Relaxed crystal structures

MgThO3 (R3c), relaxed in r2SCAN:
{"group": "R3c", "cell": {"a": 5.61, "c": 13.821}, "sites": [["Th", "6a", 0, 0, 0], ["Mg", "6a", 0, 0, 0.2285], ["O", "18b", 0.6096, 0.0171, 0.965]]}

HgTiO3 (R3c), relaxed in LDA:
{"group": "R3c", "cell": {"a": 5.321, "c": 13.506}, "sites": [["Hg", "6a", 0, 0, 0], ["Ti", "6a", 0, 0, 0.2529], ["O", "18b", 0.5869, 0.0003, 0.9936]]}

BeThO3 (R-3c), relaxed in r2SCAN:
{"group": "R-3c", "cell": {"a": 5.23, "c": 17.175}, "sites": [["Be", "6a", 0, 0, 0.25], ["Th", "6b", 0, 0, 0], ["O", "18e", 0.2957, 0, 0.25]]}

BeThO3 (R3m), relaxed in r2SCAN:
{"group": "R3m", "cell": {"a": 5.215, "c": 7.27}, "sites": [["Th", "3a", 0, 0, 0], ["Be", "3a", 0, 0, 0.5108], ["O", "9b", 0.8357, 0.1643, 0.5639]]}
